Relaxed structures from a DFT study of B at the Σ7 (321)[-111] symmetric tilt grain boundary in fcc Rh

They can include metastable forms and reference structures, such as a clean host or a free molecule. Learned potentials proposed many of the starting structures, and made any amorphous part.

A bicrystal and its third vector (BRh144), relaxed in r2SCAN:
145
Lattice="8.7772 -4.1051 0.0062 2.1943 8.2103 0.0041 0.0208 0.0068 24.9266" pbc="T T T"
Rh 4.86 -0.434 0.522
Rh 2.666 3.67 0.526
Rh 9.248 3.671 0.526
Rh 2.856 1.183 0.843
Rh 7.245 5.29 0.845
Rh 9.439 1.183 0.853
Rh 9.317 -1.683 1.381
Rh 7.123 2.424 1.375
Rh 4.928 6.529 1.376
Rh 0.516 -0.157 1.9
Rh 7.1 -0.156 1.91
Rh 4.905 3.949 1.905
Rh 7.138 -2.777 2.423
Rh 4.944 1.328 2.423
Rh 2.75 5.432 2.428
Rh 4.93 -1.333 2.944
Rh 2.735 2.771 2.948
Rh 9.319 2.772 2.948
Rh 2.732 0.136 3.404
Rh 9.315 0.136 3.411
Rh 7.121 4.241 3.407
Rh 0.552 1.61 3.937
Rh 7.134 1.611 3.935
Rh 4.94 5.716 3.938
Rh 7.134 -1.029 4.446
Rh 4.941 3.075 4.443
Rh 2.747 7.181 4.443
Rh 4.942 0.432 4.966
Rh 2.748 4.536 4.967
Rh 9.33 4.538 4.968
Rh 4.942 -2.212 5.464
Rh 2.749 1.892 5.465
Rh 9.332 1.891 5.473
Rh 2.738 -0.741 5.95
Rh 9.321 -0.742 5.952
Rh 7.126 3.363 5.952
Rh 0.558 0.74 6.491
Rh 7.14 0.74 6.487
Rh 4.946 4.843 6.49
Rh 7.13 -1.895 6.968
Rh 4.935 2.209 6.973
Rh 2.742 6.313 6.972
Rh 4.934 -0.433 7.473
Rh 2.741 3.669 7.473
Rh 9.324 3.668 7.468
Rh 2.741 1.028 7.999
Rh 9.326 1.021 7.998
Rh 7.128 5.132 7.998
Rh 9.319 -1.612 8.512
Rh 7.131 2.49 8.506
Rh 4.934 6.598 8.504
Rh 0.554 -0.143 9.026
Rh 7.144 -0.138 9.035
Rh 4.947 3.965 9.032
Rh 7.127 -2.786 9.472
Rh 4.948 1.329 9.499
Rh 2.758 5.432 9.496
Rh 4.933 -1.334 10.013
Rh 2.745 2.782 10.019
Rh 9.328 2.769 10.005
Rh 2.775 0.152 10.538
Rh 9.365 0.166 10.541
Rh 7.155 4.259 10.53
Rh 0.601 1.659 11.064
Rh 7.154 1.674 11.085
Rh 4.965 5.782 11.087
Rh 7.05 -1.132 11.563
Rh 4.843 2.933 11.597
Rh 2.66 7.033 11.593
Rh 5.009 0.436 11.922
Rh 2.833 4.548 11.929
Rh 9.378 4.506 11.911
B 8.406 -2.166 12.969
Rh 1.787 0.413 12.998
Rh 8.336 0.465 13.004
Rh 6.149 4.541 12.991
Rh 3.768 -1.189 13.321
Rh 8.139 2.918 13.326
Rh 1.584 2.941 13.353
Rh 3.894 1.702 13.845
Rh 6.071 -2.406 13.853
Rh 1.696 5.797 13.856
Rh 10.491 4.279 14.345
Rh 6.088 0.187 14.368
Rh 3.912 4.277 14.375
Rh 8.255 -1.312 14.931
Rh 6.066 2.794 14.911
Rh 3.876 6.885 14.915
Rh 1.713 1.329 15.436
Rh 8.278 1.34 15.441
Rh 6.089 5.449 15.43
Rh 3.894 -0.124 15.881
Rh 1.698 3.98 15.899
Rh 8.286 3.982 15.888
Rh 6.074 -1.59 16.423
Rh 3.881 2.508 16.416
Rh 10.466 2.499 16.434
Rh 8.273 -3.065 16.928
Rh 6.074 1.042 16.922
Rh 3.879 5.142 16.926
Rh 1.682 -0.424 17.45
Rh 8.266 -0.41 17.49
Rh 6.073 3.687 17.451
Rh 1.682 2.223 17.952
Rh 8.266 2.228 17.951
Rh 6.072 6.33 17.952
Rh 3.888 0.754 18.431
Rh 1.694 4.855 18.445
Rh 8.278 4.861 18.434
Rh 6.069 -0.723 18.974
Rh 3.878 3.378 18.972
Rh 10.459 3.378 18.979
Rh 8.274 -2.197 19.467
Rh 6.08 1.91 19.459
Rh 3.885 6.013 19.46
Rh 1.692 0.446 19.954
Rh 8.274 0.453 19.981
Rh 6.081 4.554 19.956
Rh 3.884 -1.013 20.48
Rh 1.691 3.092 20.483
Rh 8.274 3.095 20.482
Rh 6.077 -2.478 20.985
Rh 3.883 1.625 20.986
Rh 1.691 5.733 20.995
Rh 6.063 0.153 21.518
Rh 3.871 4.257 21.52
Rh 10.453 4.257 21.52
Rh 8.264 -1.32 21.987
Rh 6.068 2.79 21.978
Rh 3.873 6.893 21.98
Rh 1.693 1.344 22.497
Rh 8.276 1.343 22.506
Rh 6.081 5.449 22.5
Rh 3.848 -0.141 23.02
Rh 1.656 3.964 23.024
Rh 8.237 3.965 23.023
Rh 6.066 -1.665 23.546
Rh 3.873 2.44 23.546
Rh 10.455 2.44 23.557
Rh 8.382 -2.908 24.087
Rh 6.187 1.199 24.081
Rh 3.993 5.303 24.082
Rh 1.61 -0.421 24.399
Rh 8.193 -0.419 24.408
Rh 5.998 3.685 24.402
